Relaxed surfaces of NbCuAg (P-6m2)

Miller indices refer to the conventional cell with roughly a = 4.5 Å, c = 2.7 Å. A slab's termination, or an adsorbate's site, needn't be the most stable one. Unless it was free, the lattice is the bulk crystal's, which may come from another functional.

A (10-11) slab (4 Ag, 4 Cu and 4 Nb atoms), relaxed in RPBE with the first 6 atoms held:
12
Lattice="4.5568 0 0 2.2784 4.7769 0 0 0 22.1923" pbc="T T F"
Cu 2.278 1.188 9.614
Nb 4.557 3.033 9.984
Ag 4.557 0.102 10.355
Cu 2.278 2.705 11.837
Nb 4.557 4.55 12.208
Ag 4.557 1.618 12.579
Cu 4.557 4.565 7.593
Nb 4.557 1.545 7.947
Ag 2.278 3.261 7.899
Cu 2.278 4.216 14.015
Nb 2.278 1.243 14.221
Ag 4.557 3.122 14.96

A (10-11) slab (4 Ag, 4 Cu and 4 Nb atoms), relaxed in RPBE with the first 6 atoms held:
12
Lattice="4.5568 0 0 2.2784 4.7769 0 0 0 22.1923" pbc="T T F"
Cu 4.557 4.565 6.343
Ag 2.278 3.261 6.649
Nb 4.557 1.545 6.697
Cu 2.278 1.188 8.364
Nb 4.557 3.033 8.734
Ag 4.557 0.102 9.105
Cu 2.278 2.718 10.589
Nb 4.557 4.611 11.106
Ag 4.557 1.703 11.378
Cu 2.278 4.27 12.795
Nb 2.278 1.336 13.03
Ag 4.557 3.19 13.793

A (10-11) slab (4 Ag, 4 Cu and 4 Nb atoms), relaxed in RPBE with the first 6 atoms held:
12
Lattice="4.5568 0 0 2.2784 4.7769 0 0 0 22.1923" pbc="T T F"
Ag 4.557 3.122 5.982
Nb 2.278 1.243 6.722
Cu 2.278 4.216 6.928
Ag 4.557 1.618 8.364
Nb 4.557 4.55 8.734
Cu 2.278 2.705 9.105
Ag 0 0 10.686
Nb 4.557 2.95 11.097
Cu 2.278 1.271 11.276
Nb 4.557 1.491 13.068
Ag 2.278 3.214 13.167
Cu 4.557 4.6 13.339

A (10-11) slab with O added as an adsorbate (12 Ag, 12 Cu, 12 Nb and 1 O atoms), relaxed in RPBE with the first 18 atoms held:
37
Lattice="6.8353 4.7769 0 -6.8353 4.7769 0 0 0 22.1923" pbc="T T F"
Ag 0 3.122 5.982
Ag -2.278 7.899 5.982
Ag 2.278 7.899 5.982
Nb -4.557 6.02 6.722
Nb 0 6.02 6.722
Nb 4.557 6.02 6.722
Cu -2.278 4.216 6.928
Cu 2.278 4.216 6.928
Cu 0 8.993 6.928
Ag 0 1.618 8.364
Ag -2.278 6.395 8.364
Ag 2.278 6.395 8.364
Nb -4.557 4.55 8.734
Nb 0 4.55 8.734
Nb 4.557 4.55 8.734
Cu -2.278 2.705 9.105
Cu 2.278 2.705 9.105
Cu 0 7.482 9.105
Ag 2.278 4.814 10.622
Ag -2.238 4.734 10.775
Ag -0.04 9.511 10.775
Nb 2.278 7.751 11.021
Nb 0.086 2.919 11.132
Nb -2.364 7.696 11.132
Cu -4.557 5.992 11.161
Cu -0.003 6.082 11.204
Cu 4.56 6.082 11.204
Nb 2.278 6.337 13.021
Ag 2.278 3.587 13.121
Nb 0.387 1.404 13.212
Ag -2.109 3.028 13.245
Nb -2.665 6.181 13.212
Ag -0.169 7.805 13.245
Cu -0.124 4.797 13.308
Cu 4.681 4.797 13.308
Cu -4.557 4.177 13.427
O -4.557 6.112 14.091

A (10-11) slab with O added as an adsorbate (12 Ag, 12 Cu, 12 Nb and 1 O atoms), relaxed in RPBE with the first 18 atoms held:
37
Lattice="6.8353 4.7769 0 -6.8353 4.7769 0 0 0 22.1923" pbc="T T F"
Cu -4.557 4.565 6.343
Cu 0 4.565 6.343
Cu 4.557 4.565 6.343
Ag -2.278 3.261 6.649
Ag 2.278 3.261 6.649
Ag 0 8.038 6.649
Nb 0 1.545 6.697
Nb -2.278 6.322 6.697
Nb 2.278 6.322 6.697
Cu -4.557 5.965 8.364
Cu 0 5.965 8.364
Cu 4.557 5.965 8.364
Nb 0 3.033 8.734
Nb -2.278 7.81 8.734
Nb 2.278 7.81 8.734
Ag 0 0.102 9.105
Ag -2.278 4.879 9.105
Ag 2.278 4.879 9.105
Cu -2.269 2.675 10.541
Cu 2.278 2.705 10.522
Cu -0.01 7.452 10.541
Nb -4.557 4.555 11.021
Nb -0.015 4.604 11.091
Nb 4.572 4.604 11.091
Ag 0.053 1.693 11.412
Ag -2.331 6.47 11.412
Ag 2.278 6.484 11.396
Cu -2.299 4.175 12.656
Cu 0.02 8.952 12.656
Cu 2.278 4.284 12.841
Nb -0.014 6.089 13.006
Nb 4.571 6.089 13.006
Nb -4.557 6.193 13.378
Ag -0.033 3.232 13.781
Ag 4.59 3.232 13.781
Ag 2.278 7.921 13.801
O -4.557 5.507 14.985

A (10-11) slab with O added as an adsorbate (12 Ag, 12 Cu, 12 Nb and 1 O atoms), relaxed in RPBE with the first 18 atoms held:
37
Lattice="6.8353 4.7769 0 -6.8353 4.7769 0 0 0 22.1923" pbc="T T F"
Ag 0 3.122 5.982
Ag -2.278 7.899 5.982
Ag 2.278 7.899 5.982
Nb -4.557 6.02 6.722
Nb 0 6.02 6.722
Nb 4.557 6.02 6.722
Cu -2.278 4.216 6.928
Cu 2.278 4.216 6.928
Cu 0 8.993 6.928
Ag 0 1.618 8.364
Ag -2.278 6.395 8.364
Ag 2.278 6.395 8.364
Nb -4.557 4.55 8.734
Nb 0 4.55 8.734
Nb 4.557 4.55 8.734
Cu -2.278 2.705 9.105
Cu 2.278 2.705 9.105
Cu 0 7.482 9.105
Ag -0.001 0.018 10.66
Ag -2.281 4.796 10.702
Ag 2.277 4.796 10.657
Nb -2.282 7.802 10.99
Nb 0.009 2.958 11.071
Nb 2.265 7.735 11.07
Cu 4.555 6.063 11.242
Cu -4.543 6.041 11.283
Cu -0.017 6.04 11.276
Nb 0.026 1.513 13.041
Nb 2.243 6.29 13.04
Ag 2.323 3.248 13.075
Ag -0.064 8.01 13.077
Ag -2.284 3.164 13.201
Cu -4.582 4.526 13.307
Cu 0.006 4.538 13.309
Cu 4.552 4.673 13.277
Nb -2.295 6.128 13.467
O -2.322 6.572 15.132

A (10-11) slab (12 Ag, 12 Cu and 12 Nb atoms), relaxed in RPBE with the first 18 atoms held:
36
Lattice="6.8353 4.7769 0 -6.8353 4.7769 0 0 0 22.1923" pbc="T T F"
Ag 0 3.122 5.982
Ag -2.278 7.899 5.982
Ag 2.278 7.899 5.982
Nb -4.557 6.02 6.722
Nb 0 6.02 6.722
Nb 4.557 6.02 6.722
Cu -2.278 4.216 6.928
Cu 2.278 4.216 6.928
Cu 0 8.993 6.928
Ag 0 1.618 8.364
Ag -2.278 6.395 8.364
Ag 2.278 6.395 8.364
Nb -4.557 4.55 8.734
Nb 0 4.55 8.734
Nb 4.557 4.55 8.734
Cu -2.278 2.705 9.105
Cu 2.278 2.705 9.105
Cu 0 7.482 9.105
Ag 0 0.004 10.685
Ag -2.279 4.781 10.685
Ag 2.278 4.782 10.685
Nb 0 2.955 11.091
Nb -2.279 7.732 11.091
Nb 2.278 7.732 11.09
Cu -4.557 6.054 11.275
Cu 0 6.054 11.274
Cu 4.557 6.054 11.274
Nb 0.001 1.5 13.068
Nb -2.279 6.277 13.068
Nb 2.278 6.277 13.068
Ag -2.278 3.221 13.168
Ag 2.278 3.224 13.167
Ag -0.001 7.998 13.168
Cu -4.557 4.606 13.336
Cu 0 4.61 13.336
Cu 4.557 4.61 13.336

A (11-22) slab (8 Ag, 8 Cu and 8 Nb atoms), relaxed in RPBE:
24
Lattice="5.2925 0 0 0 7.8927 0 0 0 22.8915" pbc="T T F"
Ag 2.685 6.51 7.199
Nb 0.064 7.889 7.607
Cu 2.81 1.307 7.657
Ag 0.579 2.703 8.225
Cu 0.669 5.292 8.594
Nb 3.322 3.968 8.659
Nb 1.383 7.868 9.59
Ag 3.994 6.596 9.721
Cu 4.144 1.358 9.784
Ag 1.972 2.588 10.784
Nb 4.639 3.939 10.801
Cu 2.047 5.229 10.847
Cu 0.098 1.283 12.044
Ag 0.173 6.535 12.108
Nb 2.799 7.885 12.091
Cu 3.293 5.305 13.107
Ag 3.444 2.649 13.171
Nb 0.762 3.922 13.301
Nb 4.116 0.022 14.232
Cu 1.476 1.346 14.298
Ag 1.566 6.65 14.667
Cu 4.628 5.253 15.235
Nb 2.081 3.943 15.285
Ag 4.752 2.564 15.692

A (11-22) slab with O added as an adsorbate (16 Ag, 16 Cu, 16 Nb and 1 O atoms), relaxed in RPBE with the first 24 atoms held:
49
Lattice="5.2925 7.8927 0 -5.2925 7.8927 0 0 0 22.8915" pbc="T T F"
Ag -2.607 6.51 5.949
Ag 2.685 6.51 5.949
Nb -5.229 7.889 6.357
Nb 0.064 7.889 6.357
Cu -2.483 9.2 6.407
Cu 2.81 9.2 6.407
Ag 0.579 2.703 6.975
Ag 0.579 10.596 6.975
Cu 0.669 5.292 7.344
Cu 0.669 13.185 7.344
Nb -1.97 3.968 7.409
Nb -1.97 11.861 7.409
Nb -3.909 7.868 8.34
Nb 1.383 7.868 8.34
Ag -1.298 6.596 8.471
Ag 3.994 6.596 8.471
Cu -1.148 9.251 8.534
Cu 4.144 9.251 8.534
Ag -3.32 10.481 9.534
Ag 1.972 10.481 9.534
Nb -0.653 3.939 9.551
Cu -3.245 5.229 9.597
Cu 2.047 5.229 9.597
Nb -0.653 11.832 9.551
Cu 0.092 1.29 10.796
Ag 0.183 6.55 10.845
Nb -2.483 7.89 10.844
Cu 0.087 9.192 10.78
Nb 2.815 7.9 10.854
Ag 0.177 14.437 10.858
Cu -1.985 5.308 11.821
Cu 3.295 5.298 11.828
Ag -1.862 10.54 11.921
Ag 3.421 10.57 11.931
Nb 0.689 11.801 11.921
Nb 0.758 3.921 12.044
Nb -1.204 7.898 12.97
Nb 4.092 7.93 12.984
Cu -3.817 9.204 13.037
Cu 1.456 9.261 13.002
Ag -3.713 6.574 13.406
Ag 1.544 6.652 13.385
Cu -0.66 13.12 13.911
Nb 2.055 3.943 14.023
Cu -0.683 5.256 13.986
Ag -0.507 2.543 14.425
Ag -0.539 10.449 14.403
Nb 2.18 11.792 14.36
O 1.699 11.682 16.02

A (11-20) slab (4 Ag, 4 Cu and 4 Nb atoms), relaxed in RPBE:
12
Lattice="2.6917 0 0 0 7.8927 0 0 0 21.6153" pbc="T T F"
Ag 1.346 6.541 7.134
Cu 1.346 1.414 7.425
Nb 0 3.894 7.564
Nb 0 7.877 9.493
Cu 1.346 5.265 9.593
Ag 1.346 2.632 9.807
Ag 1.346 6.579 11.808
Cu 1.346 1.319 12.022
Nb 0 3.931 12.122
Nb 0 7.841 14.051
Cu 1.346 5.36 14.19
Ag 1.346 2.595 14.481

A (11-20) slab with O added as an adsorbate (12 Ag, 12 Cu, 12 Nb and 1 O atoms), relaxed in RPBE with the first 18 atoms held:
37
Lattice="8.0751 0 0 -2.6917 7.8927 0 0 0 21.6153" pbc="T T F"
Ag -1.346 6.541 5.884
Ag 1.346 6.541 5.884
Ag 4.038 6.541 5.884
Cu 1.346 1.414 6.175
Cu 4.038 1.414 6.175
Cu 6.729 1.414 6.175
Nb 0 3.894 6.314
Nb 2.692 3.894 6.314
Nb 5.383 3.894 6.314
Nb 0 7.877 8.243
Nb 2.692 7.877 8.243
Nb 5.383 7.877 8.243
Cu -1.346 5.265 8.343
Cu 1.346 5.265 8.343
Cu 4.038 5.265 8.343
Ag 1.346 2.632 8.557
Ag 4.038 2.632 8.557
Ag 6.729 2.632 8.557
Ag 1.347 6.6 10.55
Ag -1.344 6.622 10.609
Ag 4.03 6.609 10.55
Cu 4.054 1.331 10.764
Cu 6.731 1.334 10.763
Nb 2.727 3.923 10.821
Nb 5.354 3.993 10.804
Cu 1.342 1.348 10.852
Nb -0.002 3.958 10.856
Cu -1.34 5.228 12.894
Cu 1.367 5.411 12.905
Cu 3.999 5.356 12.896
Nb 0.141 7.846 12.858
Nb 5.243 7.816 12.858
Nb 2.693 7.861 12.885
Ag 4.054 2.637 13.172
Ag 6.734 2.579 13.174
Ag 1.353 2.788 13.205
O -1.345 7.738 14.134

A (11-20) slab with O added as an adsorbate (12 Ag, 12 Cu, 12 Nb and 1 O atoms), relaxed in RPBE with the first 18 atoms held:
37
Lattice="8.0751 0 0 -2.6917 7.8927 0 0 0 21.6153" pbc="T T F"
Ag -1.346 6.541 5.884
Ag 1.346 6.541 5.884
Ag 4.038 6.541 5.884
Cu 1.346 1.414 6.175
Cu 4.038 1.414 6.175
Cu 6.729 1.414 6.175
Nb 0 3.894 6.314
Nb 2.692 3.894 6.314
Nb 5.383 3.894 6.314
Nb 0 7.877 8.243
Nb 2.692 7.877 8.243
Nb 5.383 7.877 8.243
Cu -1.346 5.265 8.343
Cu 1.346 5.265 8.343
Cu 4.038 5.265 8.343
Ag 1.346 2.632 8.557
Ag 4.038 2.632 8.557
Ag 6.729 2.632 8.557
Ag 1.346 6.576 10.539
Ag -1.348 6.604 10.586
Ag 4.041 6.609 10.583
Cu 1.351 1.314 10.781
Cu 4.036 1.329 10.754
Cu 6.717 1.32 10.782
Nb 0.009 3.938 10.826
Nb 2.689 3.938 10.824
Nb 5.376 3.951 10.854
Nb 0.179 7.836 12.829
Nb 2.511 7.846 12.825
Cu -1.329 5.306 12.897
Cu 1.347 5.32 12.911
Cu 4.019 5.325 12.896
Ag 1.349 2.61 13.137
Ag 6.727 2.602 13.149
Nb 5.385 7.76 13.132
Ag 4.036 2.65 13.211
O 5.399 7.806 14.869
